Relaxed structures from a DFT study of these cases:
- CF3C2H4SH adsorbed on amorphous HfO2 with 6.7 OH per nm²
- the reaction CF3C2H4SH → C3H4F3S* + H* (by S-H scission) on amorphous HfO2 with 6.7 OH per nm²
- the reaction OH* + CF3C2H4SH → C3H4F3S* + H2O on amorphous HfO2 with 6.7 OH per nm²

They can include metastable forms and reference structures, such as a clean host or a free molecule. Learned potentials proposed many of the starting structures, and made any amorphous part.

A slab (C3F3H19Hf28O63S), relaxed in r2SCAN+rVV10 with the first 49 atoms held:
117
Lattice="11.0452 0 0 -0.3012 10.8186 0 0 0 32.5" pbc="T T F"
H 3.936 6.808 6
O 4.146 7.474 6.655
H 0.503 1.544 7.021
H 2.618 3.776 7.006
O 1.034 0.885 7.479
O 1.971 3.436 7.627
H 6.892 8.544 7.691
O 1.544 9.102 7.87
O 9.528 8.735 8.066
Hf 3.057 7.979 8.209
H 4.377 10.627 8.22
O 2.018 6.307 8.3
O 4.565 9.685 8.312
O 6.901 8.256 8.61
Hf -0.088 9.996 8.558
O 10.165 4.413 8.75
Hf 2.333 1.742 8.914
O 4.261 1.958 8.916
Hf 1.026 4.792 8.981
H 6.879 6.044 8.958
O 9.872 0.572 9.287
O 6.962 5.309 9.578
O 7.57 2.533 9.751
Hf 8.725 8.243 9.782
O 1.72 0.124 9.932
Hf 5.617 9.168 10.042
O 1.548 3.061 10.13
Hf 8.717 4.309 10.109
O 3.958 7.954 10.117
Hf 5.618 2.347 10.356
O 9.403 6.454 10.39
O 10.53 9.066 10.431
O 5.564 0.263 10.567
Hf 8.797 1.012 10.78
O 7.66 9.826 10.836
O 0.983 5.385 10.872
O 5.046 4.194 10.951
O 6.887 7.56 10.973
O 9.74 2.813 11.216
Hf 6.206 5.764 11.69
O 1.466 8.172 11.661
Hf 0.732 10.249 11.7
Hf -0.152 6.857 11.828
Hf 0.517 3.438 11.92
O 7.726 4.499 11.956
O 4.279 2.08 12.061
O 6.846 1.814 12.203
Hf 3.387 7.977 12.179
O 5.192 9.052 12.168
O 9.956 0.166 12.261
O 0.982 1.477 12.335
O 4.178 6.114 12.337
O 2.796 10.168 12.542
Hf 5.167 0.3 12.635
O 10.285 5.042 12.584
Hf 4.027 3.998 12.761
O 9.405 8.102 12.782
Hf 7.384 8.696 12.757
O 2.092 3.879 13.161
O 6.773 6.862 13.476
O 6.692 10.461 13.51
Hf 7.472 3.13 13.613
O 5.762 4.249 13.625
O 0.452 9.902 13.724
O 0.393 6.866 13.906
Hf 10.779 1.066 13.984
O -0.074 3.162 14.198
O 3.012 8.103 14.24
O 8.854 1.736 14.264
O 4.403 0.173 14.513
Hf 10.198 5.157 14.566
Hf 10.15 8.6 14.739
Hf 2.242 10.083 14.748
O 8.268 4.682 14.821
H 5.767 4.876 14.943
O 7.961 8.773 14.852
O 3.177 5.185 15.045
O 1.563 1.226 15.063
O 6.562 1.892 15.121
Hf 7.914 0.144 15.173
Hf 1.84 3.317 15.155
O 3.884 2.853 15.324
Hf 7.362 6.739 15.425
Hf 1.914 6.798 15.354
O 9.639 10.52 15.377
O 9.44 6.849 15.582
O 0.712 5.059 15.828
O 5.845 5.294 15.88
O 0.986 8.601 15.867
Hf 4.933 1.282 16.095
O 6.052 7.939 16.459
O 6.14 10.604 16.612
H 5.206 7.542 16.691
H 5.985 9.616 16.676
O 3.088 10.65 16.699
H 7.926 3.656 16.849
Hf 4.159 4.586 16.797
F 10.306 2.558 17.043
O 3.056 6.501 17.147
O 2.295 3.578 17.253
H 2.464 10.73 17.425
F 8.621 1.245 17.462
O 4.997 2.716 17.628
H 1.604 4.147 17.61
H 9.871 5.059 17.704
C 9.257 2.386 17.872
C 8.316 3.55 17.864
H 2.966 6.966 17.981
S 7.912 6.277 18.158
C 8.999 4.829 18.323
H 7.481 3.297 18.52
H 6.726 5.678 18.485
H 5.148 2.859 18.565
O 4.888 5.091 18.65
F 9.759 2.114 19.086
H 4.645 5.865 19.158
H 9.328 4.751 19.359

A slab (C3F3H19Hf28O63S), relaxed in r2SCAN+rVV10 with the first 49 atoms held:
117
Lattice="11.0452 0 0 -0.3012 10.8186 0 0 0 32.5" pbc="T T F"
H 3.936 6.808 6
O 4.146 7.474 6.655
H 0.503 1.544 7.021
H 2.618 3.776 7.006
O 1.034 0.885 7.479
O 1.971 3.436 7.627
H 6.892 8.544 7.691
O 1.544 9.102 7.87
O 9.528 8.735 8.066
Hf 3.057 7.979 8.209
H 4.377 10.627 8.22
O 2.018 6.307 8.3
O 4.565 9.685 8.312
O 6.901 8.256 8.61
Hf -0.088 9.996 8.558
O 10.165 4.413 8.75
Hf 2.333 1.742 8.914
O 4.261 1.958 8.916
Hf 1.026 4.792 8.981
H 6.879 6.044 8.958
O 9.872 0.572 9.287
O 6.962 5.309 9.578
O 7.57 2.533 9.751
Hf 8.725 8.243 9.782
O 1.72 0.124 9.932
Hf 5.617 9.168 10.042
O 1.548 3.061 10.13
Hf 8.717 4.309 10.109
O 3.958 7.954 10.117
Hf 5.618 2.347 10.356
O 9.403 6.454 10.39
O 10.53 9.066 10.431
O 5.564 0.263 10.567
Hf 8.797 1.012 10.78
O 7.66 9.826 10.836
O 0.983 5.385 10.872
O 5.046 4.194 10.951
O 6.887 7.56 10.973
O 9.74 2.813 11.216
Hf 6.206 5.764 11.69
O 1.466 8.172 11.661
Hf 0.732 10.249 11.7
Hf -0.152 6.857 11.828
Hf 0.517 3.438 11.92
O 7.726 4.499 11.956
O 4.279 2.08 12.061
O 6.846 1.814 12.203
Hf 3.387 7.977 12.179
O 5.192 9.052 12.168
O 9.973 0.155 12.25
O 0.987 1.48 12.343
O 4.171 6.114 12.329
O 2.799 10.172 12.548
Hf 5.168 0.306 12.634
O 10.301 5.037 12.599
Hf 7.378 8.699 12.748
Hf 4.021 4.004 12.759
O 9.403 8.089 12.784
O 2.087 3.866 13.169
O 6.731 6.886 13.47
O 6.687 10.457 13.504
Hf 7.474 3.124 13.617
O 5.762 4.238 13.61
O 0.457 9.9 13.732
O 0.389 6.873 13.921
Hf 10.792 1.061 13.982
O 8.859 1.713 14.212
O -0.074 3.151 14.242
O 3.009 8.113 14.247
O 4.414 0.202 14.51
Hf 10.222 5.147 14.585
Hf 10.149 8.587 14.738
O 8.277 4.695 14.805
O 7.949 8.765 14.835
Hf 2.265 10.095 14.751
H 5.784 4.872 14.926
O 3.199 5.193 15.023
O 1.562 1.221 15.087
O 6.564 1.862 15.096
Hf 7.923 0.147 15.153
Hf 1.862 3.328 15.176
O 3.891 2.853 15.348
Hf 7.417 6.692 15.38
Hf 1.934 6.791 15.378
O 9.641 10.517 15.398
O 9.457 6.835 15.618
O 0.744 5.051 15.825
O 5.872 5.316 15.843
O 0.972 8.612 15.883
Hf 4.934 1.312 16.109
O 3.153 10.644 16.687
O 6.238 10.67 16.699
Hf 4.192 4.662 16.818
O 6.646 7.649 16.96
H 6.13 9.734 16.96
F 8.826 1.857 17.055
O 2.962 6.465 17.17
H 0.279 0.722 17.264
O 2.341 3.595 17.267
H 2.619 10.559 17.496
O 5.082 2.81 17.616
H 6.07 7.144 17.553
H 1.676 4.176 17.655
H 0.695 9.269 17.709
H 3.175 6.92 17.988
C 0.189 0.622 18.346
H 8.986 10.473 18.326
C 8.983 1.739 18.411
H 5.694 2.829 18.354
O 4.909 5.538 18.494
C 9.777 0.519 18.782
H 0.669 1.485 18.808
F 9.56 2.883 18.811
F 7.74 1.722 18.933
S 0.851 9.982 18.861
H 5.575 5.177 19.08
H 9.704 0.405 19.865

A slab (C3F3H19Hf28O63S), relaxed in r2SCAN+rVV10 with the first 49 atoms held:
117
Lattice="11.0452 0 0 -0.3012 10.8186 0 0 0 32.5" pbc="T T F"
H 3.936 6.808 6
O 4.146 7.474 6.655
H 0.503 1.544 7.021
H 2.618 3.776 7.006
O 1.034 0.885 7.479
O 1.971 3.436 7.627
H 6.892 8.544 7.691
O 1.544 9.102 7.87
O 9.528 8.735 8.066
Hf 3.057 7.979 8.209
H 4.377 10.627 8.22
O 2.018 6.307 8.3
O 4.565 9.685 8.312
O 6.901 8.256 8.61
Hf -0.088 9.996 8.558
O 10.165 4.413 8.75
Hf 2.333 1.742 8.914
O 4.261 1.958 8.916
Hf 1.026 4.792 8.981
H 6.879 6.044 8.958
O 9.872 0.572 9.287
O 6.962 5.309 9.578
O 7.57 2.533 9.751
Hf 8.725 8.243 9.782
O 1.72 0.124 9.932
Hf 5.617 9.168 10.042
O 1.548 3.061 10.13
Hf 8.717 4.309 10.109
O 3.958 7.954 10.117
Hf 5.618 2.347 10.356
O 9.403 6.454 10.39
O 10.53 9.066 10.431
O 5.564 0.263 10.567
Hf 8.797 1.012 10.78
O 7.66 9.826 10.836
O 0.983 5.385 10.872
O 5.046 4.194 10.951
O 6.887 7.56 10.973
O 9.74 2.813 11.216
Hf 6.206 5.764 11.69
O 1.466 8.172 11.661
Hf 0.732 10.249 11.7
Hf -0.152 6.857 11.828
Hf 0.517 3.438 11.92
O 7.726 4.499 11.956
O 4.279 2.08 12.061
O 6.846 1.814 12.203
Hf 3.387 7.977 12.179
O 5.192 9.052 12.168
O 9.982 0.155 12.238
O 0.994 1.482 12.343
O 4.175 6.113 12.331
O 2.798 10.166 12.546
Hf 5.17 0.302 12.634
O 10.3 5.038 12.598
Hf 4.027 3.999 12.771
O 9.402 8.091 12.79
Hf 7.374 8.712 12.759
O 2.086 3.878 13.166
O 6.735 6.892 13.475
O 6.677 10.463 13.531
Hf 7.482 3.127 13.606
O 5.776 4.252 13.607
O 0.453 9.9 13.725
O 0.389 6.872 13.923
Hf 10.79 1.061 13.97
O 8.854 1.703 14.185
O -0.077 3.149 14.23
O 3.015 8.11 14.247
O 4.395 0.204 14.507
Hf 10.226 5.146 14.584
Hf 10.154 8.581 14.739
Hf 2.249 10.078 14.747
O 8.284 4.689 14.808
O 7.954 8.766 14.849
H 5.809 4.854 14.929
O 3.203 5.216 15.019
O 1.555 1.225 15.088
O 6.57 1.894 15.127
Hf 7.937 0.162 15.195
Hf 1.859 3.318 15.161
O 3.904 2.873 15.28
Hf 7.42 6.692 15.379
Hf 1.924 6.805 15.385
O 9.653 10.513 15.38
O 9.458 6.83 15.623
O 0.75 5.043 15.822
O 5.893 5.288 15.855
O 0.987 8.626 15.867
Hf 4.922 1.318 16.077
O 3.131 10.645 16.688
O 6.16 10.629 16.66
Hf 4.183 4.669 16.788
O 6.615 7.651 16.946
H 6.036 9.685 16.876
O 2.956 6.449 17.177
H 0.18 0.001 17.284
O 2.348 3.575 17.255
S 8.945 1.764 17.407
H 6.036 7.145 17.535
H 2.627 10.505 17.494
O 5.034 2.771 17.642
H 1.677 4.165 17.62
H 7.774 2.034 18.011
H 3.13 6.893 18.011
C 11.002 0.229 18.329
H 8.65 10.341 18.308
C 9.506 0.435 18.532
O 4.891 5.489 18.503
H 0.52 1.12 18.616
H 4.879 2.711 18.587
F 10.632 8.731 18.82
H 5.651 5.114 18.951
F 1.498 9.74 19.022
C 0.155 9.897 19.157
H 9.291 0.739 19.555
F -0.072 10.08 20.476

A slab (C3F3H19Hf28O63S), relaxed in r2SCAN+rVV10 with the first 49 atoms held:
117
Lattice="11.0452 0 0 -0.3012 10.8186 0 0 0 32.5" pbc="T T F"
H 3.936 6.808 6
O 4.146 7.474 6.655
H 0.503 1.544 7.021
H 2.618 3.776 7.006
O 1.034 0.885 7.479
O 1.971 3.436 7.627
H 6.892 8.544 7.691
O 1.544 9.102 7.87
O 9.528 8.735 8.066
Hf 3.057 7.979 8.209
H 4.377 10.627 8.22
O 2.018 6.307 8.3
O 4.565 9.685 8.312
O 6.901 8.256 8.61
Hf -0.088 9.996 8.558
O 10.165 4.413 8.75
Hf 2.333 1.742 8.914
O 4.261 1.958 8.916
Hf 1.026 4.792 8.981
H 6.879 6.044 8.958
O 9.872 0.572 9.287
O 6.962 5.309 9.578
O 7.57 2.533 9.751
Hf 8.725 8.243 9.782
O 1.72 0.124 9.932
Hf 5.617 9.168 10.042
O 1.548 3.061 10.13
Hf 8.717 4.309 10.109
O 3.958 7.954 10.117
Hf 5.618 2.347 10.356
O 9.403 6.454 10.39
O 10.53 9.066 10.431
O 5.564 0.263 10.567
Hf 8.797 1.012 10.78
O 7.66 9.826 10.836
O 0.983 5.385 10.872
O 5.046 4.194 10.951
O 6.887 7.56 10.973
O 9.74 2.813 11.216
Hf 6.206 5.764 11.69
O 1.466 8.172 11.661
Hf 0.732 10.249 11.7
Hf -0.152 6.857 11.828
Hf 0.517 3.438 11.92
O 7.726 4.499 11.956
O 4.279 2.08 12.061
O 6.846 1.814 12.203
Hf 3.387 7.977 12.179
O 5.192 9.052 12.168
O 9.96 0.161 12.26
O 0.984 1.474 12.34
O 4.174 6.113 12.331
O 2.798 10.167 12.543
Hf 5.162 0.306 12.631
O 10.297 5.042 12.594
Hf 7.376 8.701 12.748
Hf 4.024 4.004 12.76
O 9.401 8.089 12.783
O 2.093 3.866 13.166
O 6.73 6.885 13.468
O 6.681 10.459 13.507
Hf 7.476 3.121 13.619
O 5.765 4.232 13.615
O 0.452 9.898 13.732
O 0.386 6.876 13.921
Hf 10.789 1.064 13.986
O 8.859 1.72 14.249
O -0.068 3.154 14.205
O 3.006 8.114 14.246
O 4.388 0.236 14.496
Hf 10.221 5.145 14.579
Hf 10.146 8.583 14.735
Hf 2.259 10.094 14.748
O 8.277 4.693 14.804
O 7.945 8.761 14.833
H 5.789 4.859 14.934
O 3.199 5.2 15.023
O 1.568 1.218 15.083
O 6.565 1.861 15.11
Hf 7.91 0.14 15.16
Hf 1.86 3.324 15.172
O 3.889 2.861 15.351
Hf 7.412 6.688 15.376
Hf 1.93 6.792 15.379
O 9.631 10.512 15.391
O 9.453 6.832 15.617
O 0.745 5.049 15.814
O 5.875 5.305 15.85
O 0.972 8.616 15.89
Hf 4.932 1.308 16.107
O 3.18 10.611 16.678
O 6.193 10.635 16.668
Hf 4.183 4.662 16.814
O 6.621 7.653 16.944
H 6.089 9.696 16.919
F 10.493 2.42 16.999
O 2.952 6.465 17.175
O 2.338 3.596 17.264
F 8.537 1.602 17.447
H 6.043 7.147 17.534
H 2.799 10.354 17.535
O 5.059 2.8 17.624
H 1.66 4.165 17.648
H 9.923 10.605 17.553
H 1.366 0.979 17.79
H 0.946 9.177 17.846
C 9.792 1.786 17.964
H 3.171 6.916 17.994
C 10.395 0.476 18.379
H 5.59 2.826 18.421
O 4.904 5.535 18.493
C 0.842 0.568 18.655
F 9.658 2.657 18.976
H 5.611 5.204 19.049
S 1.228 9.746 19.053
H 9.843 0.123 19.252
H 1.061 1.2 19.516

A slab (C3F3H19Hf28O63S), relaxed in r2SCAN+rVV10 with the first 49 atoms held:
117
Lattice="11.0452 0 0 -0.3012 10.8186 0 0 0 32.5" pbc="T T F"
H 3.936 6.808 6
O 4.146 7.474 6.655
H 0.503 1.544 7.021
H 2.618 3.776 7.006
O 1.034 0.885 7.479
O 1.971 3.436 7.627
H 6.892 8.544 7.691
O 1.544 9.102 7.87
O 9.528 8.735 8.066
Hf 3.057 7.979 8.209
H 4.377 10.627 8.22
O 2.018 6.307 8.3
O 4.565 9.685 8.312
O 6.901 8.256 8.61
Hf -0.088 9.996 8.558
O 10.165 4.413 8.75
Hf 2.333 1.742 8.914
O 4.261 1.958 8.916
Hf 1.026 4.792 8.981
H 6.879 6.044 8.958
O 9.872 0.572 9.287
O 6.962 5.309 9.578
O 7.57 2.533 9.751
Hf 8.725 8.243 9.782
O 1.72 0.124 9.932
Hf 5.617 9.168 10.042
O 1.548 3.061 10.13
Hf 8.717 4.309 10.109
O 3.958 7.954 10.117
Hf 5.618 2.347 10.356
O 9.403 6.454 10.39
O 10.53 9.066 10.431
O 5.564 0.263 10.567
Hf 8.797 1.012 10.78
O 7.66 9.826 10.836
O 0.983 5.385 10.872
O 5.046 4.194 10.951
O 6.887 7.56 10.973
O 9.74 2.813 11.216
Hf 6.206 5.764 11.69
O 1.466 8.172 11.661
Hf 0.732 10.249 11.7
Hf -0.152 6.857 11.828
Hf 0.517 3.438 11.92
O 7.726 4.499 11.956
O 4.279 2.08 12.061
O 6.846 1.814 12.203
Hf 3.387 7.977 12.179
O 5.192 9.052 12.168
O 9.979 0.157 12.241
O 0.99 1.484 12.347
O 4.173 6.112 12.329
O 2.799 10.167 12.545
Hf 5.167 0.301 12.639
O 10.299 5.034 12.595
Hf 4.022 4.005 12.758
O 9.402 8.089 12.79
Hf 7.373 8.708 12.759
O 2.083 3.87 13.167
O 6.732 6.886 13.472
O 6.681 10.46 13.528
Hf 7.474 3.118 13.615
O 5.763 4.235 13.61
O 0.455 9.901 13.725
O 0.392 6.868 13.917
Hf 10.788 1.058 13.976
O 8.855 1.706 14.211
O 3.019 8.11 14.247
O -0.083 3.15 14.255
O 4.393 0.205 14.512
Hf 10.223 5.152 14.579
Hf 10.156 8.58 14.74
O 8.284 4.68 14.816
O 7.945 8.759 14.849
Hf 2.247 10.083 14.755
H 5.79 4.86 14.926
O 3.197 5.194 15.022
O 1.549 1.228 15.099
O 6.565 1.871 15.118
Hf 7.928 0.148 15.199
Hf 1.864 3.331 15.167
O 3.889 2.856 15.346
Hf 7.414 6.691 15.382
Hf 1.931 6.802 15.38
O 9.647 10.503 15.372
O 9.456 6.829 15.619
O 0.739 5.051 15.827
O 5.877 5.302 15.845
O 0.985 8.613 15.862
Hf 4.928 1.302 16.103
H 9.716 2.483 16.694
O 3.122 10.64 16.694
O 6.158 10.613 16.666
Hf 4.19 4.657 16.809
H 6.051 9.671 16.903
O 6.623 7.637 16.959
O 2.96 6.453 17.171
O 2.322 3.613 17.269
S 8.874 1.807 17.5
H 6.051 7.122 17.548
H 2.583 10.57 17.487
H 10.491 0.043 17.571
O 5.037 2.788 17.629
H 1.676 4.248 17.604
H 3.162 6.911 17.991
H 0.832 2.009 18.149
C 10.118 0.751 18.31
H 5.51 2.795 18.462
O 4.91 5.524 18.493
C 0.208 1.554 18.922
F 1.294 10.449 19.046
H 9.559 0.206 19.073
H 5.601 5.167 19.053
H 10.883 2.348 19.574
C 1.115 0.688 19.753
F 2.181 1.371 20.202
F 0.488 0.17 20.826

A slab (C3F3H19Hf28O63S), relaxed in r2SCAN+rVV10 with the first 49 atoms held:
117
Lattice="11.0452 0 0 -0.3012 10.8186 0 0 0 32.5" pbc="T T F"
H 3.936 6.808 6
O 4.146 7.474 6.655
H 0.503 1.544 7.021
H 2.618 3.776 7.006
O 1.034 0.885 7.479
O 1.971 3.436 7.627
H 6.892 8.544 7.691
O 1.544 9.102 7.87
O 9.528 8.735 8.066
Hf 3.057 7.979 8.209
H 4.377 10.627 8.22
O 2.018 6.307 8.3
O 4.565 9.685 8.312
O 6.901 8.256 8.61
Hf -0.088 9.996 8.558
O 10.165 4.413 8.75
Hf 2.333 1.742 8.914
O 4.261 1.958 8.916
Hf 1.026 4.792 8.981
H 6.879 6.044 8.958
O 9.872 0.572 9.287
O 6.962 5.309 9.578
O 7.57 2.533 9.751
Hf 8.725 8.243 9.782
O 1.72 0.124 9.932
Hf 5.617 9.168 10.042
O 1.548 3.061 10.13
Hf 8.717 4.309 10.109
O 3.958 7.954 10.117
Hf 5.618 2.347 10.356
O 9.403 6.454 10.39
O 10.53 9.066 10.431
O 5.564 0.263 10.567
Hf 8.797 1.012 10.78
O 7.66 9.826 10.836
O 0.983 5.385 10.872
O 5.046 4.194 10.951
O 6.887 7.56 10.973
O 9.74 2.813 11.216
Hf 6.206 5.764 11.69
O 1.466 8.172 11.661
Hf 0.732 10.249 11.7
Hf -0.152 6.857 11.828
Hf 0.517 3.438 11.92
O 7.726 4.499 11.956
O 4.279 2.08 12.061
O 6.846 1.814 12.203
Hf 3.387 7.977 12.179
O 5.192 9.052 12.168
O 9.956 0.165 12.262
O 0.979 1.479 12.338
O 4.175 6.113 12.333
O 2.796 10.17 12.545
Hf 5.169 0.301 12.636
O 10.291 5.038 12.583
Hf 4.021 4 12.755
O 9.407 8.097 12.784
Hf 7.384 8.692 12.759
O 2.087 3.87 13.164
O 6.765 6.867 13.486
O 6.694 10.459 13.509
Hf 7.469 3.131 13.616
O 5.753 4.243 13.622
O 0.452 9.902 13.725
O 0.396 6.864 13.907
Hf 10.779 1.065 13.987
O -0.081 3.161 14.224
O 3.014 8.102 14.241
O 8.854 1.736 14.265
O 4.409 0.173 14.516
Hf 10.202 5.161 14.563
Hf 10.153 8.602 14.742
Hf 2.245 10.085 14.749
O 8.261 4.708 14.777
O 7.963 8.772 14.849
H 5.75 4.897 14.928
O 3.174 5.179 15.04
O 1.565 1.224 15.063
O 6.564 1.884 15.118
Hf 7.916 0.141 15.169
Hf 1.84 3.319 15.161
O 3.882 2.847 15.344
Hf 7.384 6.725 15.433
Hf 1.918 6.798 15.359
O 9.64 10.522 15.385
O 9.452 6.851 15.588
O 0.714 5.055 15.832
O 5.83 5.315 15.862
O 0.99 8.603 15.866
Hf 4.938 1.282 16.103
O 6.195 7.908 16.609
O 6.154 10.608 16.622
H 6.037 9.624 16.738
O 3.09 10.657 16.703
Hf 4.16 4.587 16.794
H 8.02 3.65 16.945
H 5.388 7.493 16.929
H 9.641 4.321 17.173
O 3.041 6.486 17.155
O 2.299 3.578 17.26
H 2.462 10.74 17.426
F 8.597 1.239 17.573
F 10.62 2.038 17.632
O 5.046 2.738 17.619
H 1.616 4.157 17.618
C 8.69 4.112 17.67
H 2.928 6.927 17.999
S 8.032 5.747 18.095
C 9.505 1.884 18.368
H 6.756 5.358 18.406
H 5.27 2.895 18.538
O 4.897 5.099 18.64
C 8.947 3.196 18.854
H 4.728 5.909 19.122
F 9.796 1.045 19.369
H 8.029 2.978 19.403
H 9.667 3.627 19.551

A slab (C3F3H19Hf28O63S), relaxed in r2SCAN+rVV10 with the first 49 atoms held:
117
Lattice="11.0452 0 0 -0.3012 10.8186 0 0 0 32.5" pbc="T T F"
H 3.936 6.808 6
O 4.146 7.474 6.655
H 0.503 1.544 7.021
H 2.618 3.776 7.006
O 1.034 0.885 7.479
O 1.971 3.436 7.627
H 6.892 8.544 7.691
O 1.544 9.102 7.87
O 9.528 8.735 8.066
Hf 3.057 7.979 8.209
H 4.377 10.627 8.22
O 2.018 6.307 8.3
O 4.565 9.685 8.312
O 6.901 8.256 8.61
Hf -0.088 9.996 8.558
O 10.165 4.413 8.75
Hf 2.333 1.742 8.914
O 4.261 1.958 8.916
Hf 1.026 4.792 8.981
H 6.879 6.044 8.958
O 9.872 0.572 9.287
O 6.962 5.309 9.578
O 7.57 2.533 9.751
Hf 8.725 8.243 9.782
O 1.72 0.124 9.932
Hf 5.617 9.168 10.042
O 1.548 3.061 10.13
Hf 8.717 4.309 10.109
O 3.958 7.954 10.117
Hf 5.618 2.347 10.356
O 9.403 6.454 10.39
O 10.53 9.066 10.431
O 5.564 0.263 10.567
Hf 8.797 1.012 10.78
O 7.66 9.826 10.836
O 0.983 5.385 10.872
O 5.046 4.194 10.951
O 6.887 7.56 10.973
O 9.74 2.813 11.216
Hf 6.206 5.764 11.69
O 1.466 8.172 11.661
Hf 0.732 10.249 11.7
Hf -0.152 6.857 11.828
Hf 0.517 3.438 11.92
O 7.726 4.499 11.956
O 4.279 2.08 12.061
O 6.846 1.814 12.203
Hf 3.387 7.977 12.179
O 5.192 9.052 12.168
O 9.964 0.164 12.255
O 0.987 1.476 12.334
O 4.174 6.113 12.333
O 2.798 10.165 12.549
Hf 5.182 0.302 12.633
O 10.284 5.043 12.585
Hf 4.021 4 12.745
O 9.405 8.108 12.782
Hf 7.376 8.678 12.771
O 2.091 3.863 13.165
O 6.782 6.852 13.485
O 6.689 10.452 13.526
Hf 7.474 3.134 13.618
O 5.751 4.243 13.619
O 0.454 9.903 13.727
O 0.402 6.871 13.896
Hf 10.773 1.062 13.977
O 8.847 1.725 14.247
O -0.081 3.155 14.186
O 3.017 8.103 14.245
O 4.394 0.206 14.507
Hf 10.18 5.154 14.565
Hf 10.142 8.602 14.735
Hf 2.246 10.086 14.739
O 8.265 4.66 14.832
H 5.769 4.894 14.893
O 7.969 8.78 14.869
O 3.176 5.185 15.017
O 1.56 1.228 15.067
O 6.56 1.896 15.126
Hf 1.816 3.306 15.15
Hf 7.919 0.146 15.183
Hf 1.894 6.81 15.344
O 3.876 2.867 15.355
O 9.643 10.527 15.38
Hf 7.36 6.762 15.493
O 9.448 6.847 15.547
O 0.716 5.058 15.805
O 5.825 5.303 15.844
O 0.993 8.597 15.87
Hf 4.945 1.269 16.103
O 5.956 7.999 16.351
H 5.093 7.611 16.525
H 5.962 9.612 16.646
O 6.134 10.608 16.62
Hf 4.144 4.577 16.703
O 3.096 10.637 16.694
F 10.237 2.665 16.934
H 7.788 3.673 16.944
O 3.061 6.466 17.148
O 2.286 3.62 17.259
H 2.474 10.696 17.425
F 8.614 1.315 17.468
O 4.98 2.753 17.619
H 1.586 4.205 17.571
H 9.789 5.146 17.552
C 9.256 2.472 17.841
C 8.294 3.617 17.91
H 2.993 6.979 17.956
S 7.8 6.341 18.122
C 8.965 4.945 18.241
H 6.177 5.599 18.427
H 5.336 2.852 18.503
O 5.15 5.247 18.579
H 7.557 3.362 18.674
F 9.855 2.201 19.009
H 4.769 5.905 19.168
H 9.379 4.922 19.251

A slab (C3F3H17Hf28O62S), relaxed in r2SCAN+rVV10 with the first 49 atoms held:
114
Lattice="11.0452 0 0 -0.3012 10.8186 0 0 0 32.5" pbc="T T F"
H 3.936 6.808 6
O 4.146 7.474 6.655
H 0.503 1.544 7.021
H 2.618 3.776 7.006
O 1.034 0.885 7.479
O 1.971 3.436 7.627
H 6.892 8.544 7.691
O 1.544 9.102 7.87
O 9.528 8.735 8.066
Hf 3.057 7.979 8.209
H 4.377 10.627 8.22
O 2.018 6.307 8.3
O 4.565 9.685 8.312
O 6.901 8.256 8.61
Hf -0.088 9.996 8.558
O 10.165 4.413 8.75
Hf 2.333 1.742 8.914
O 4.261 1.958 8.916
Hf 1.026 4.792 8.981
H 6.879 6.044 8.958
O 9.872 0.572 9.287
O 6.962 5.309 9.578
O 7.57 2.533 9.751
Hf 8.725 8.243 9.782
O 1.72 0.124 9.932
Hf 5.617 9.168 10.042
O 1.548 3.061 10.13
Hf 8.717 4.309 10.109
O 3.958 7.954 10.117
Hf 5.618 2.347 10.356
O 9.403 6.454 10.39
O 10.53 9.066 10.431
O 5.564 0.263 10.567
Hf 8.797 1.012 10.78
O 7.66 9.826 10.836
O 0.983 5.385 10.872
O 5.046 4.194 10.951
O 6.887 7.56 10.973
O 9.74 2.813 11.216
Hf 6.206 5.764 11.69
O 1.466 8.172 11.661
Hf 0.732 10.249 11.7
Hf -0.152 6.857 11.828
Hf 0.517 3.438 11.92
O 7.726 4.499 11.956
O 4.279 2.08 12.061
O 6.846 1.814 12.203
Hf 3.387 7.977 12.179
O 5.192 9.052 12.168
O 9.969 0.156 12.25
O 0.986 1.472 12.332
O 4.17 6.115 12.324
Hf 5.189 0.304 12.633
O 10.291 5.05 12.598
O 2.803 10.168 12.561
Hf 4.015 3.998 12.738
O 9.411 8.107 12.789
Hf 7.373 8.667 12.78
O 2.087 3.834 13.152
O 6.792 6.854 13.487
O 6.682 10.448 13.539
Hf 7.488 3.142 13.616
O 5.759 4.253 13.593
O 0.462 9.901 13.731
O 0.418 6.882 13.905
Hf 10.767 1.053 13.97
O 8.843 1.712 14.233
O 10.953 3.151 14.18
O 3.019 8.108 14.251
O 4.399 0.242 14.512
Hf 10.178 5.162 14.58
Hf 10.142 8.604 14.737
Hf 2.257 10.097 14.738
O 8.28 4.634 14.844
H 5.783 4.955 14.782
O 3.167 5.195 14.924
O 7.98 8.792 14.877
O 1.553 1.226 15.065
O 6.568 1.915 15.135
Hf 1.787 3.288 15.129
Hf 7.922 0.147 15.188
O 3.873 2.876 15.289
Hf 1.889 6.83 15.354
O 9.649 10.531 15.38
Hf 7.36 6.798 15.555
O 9.457 6.853 15.556
O 5.809 5.365 15.75
O 0.735 5.06 15.802
O 1.009 8.602 15.883
Hf 4.956 1.293 16.108
O 5.943 8.07 16.325
Hf 4.159 4.579 16.53
H 5.115 7.665 16.6
O 6.135 10.647 16.633
H 5.96 9.646 16.66
O 3.105 10.673 16.695
F 10.276 2.705 16.895
H 7.789 3.598 16.991
O 3.189 6.411 17.143
O 2.347 3.59 17.207
H 2.507 10.68 17.447
F 8.723 1.301 17.493
H 9.712 5.2 17.5
O 5.085 2.912 17.568
H 1.66 4.131 17.612
C 9.338 2.481 17.844
C 8.333 3.587 17.939
H 5.911 3.076 18.034
H 3.131 6.838 18.001
S 7.62 6.248 18.097
C 8.915 4.971 18.212
H 7.66 3.312 18.758
F 9.991 2.238 18.985
H 9.35 5.005 19.213
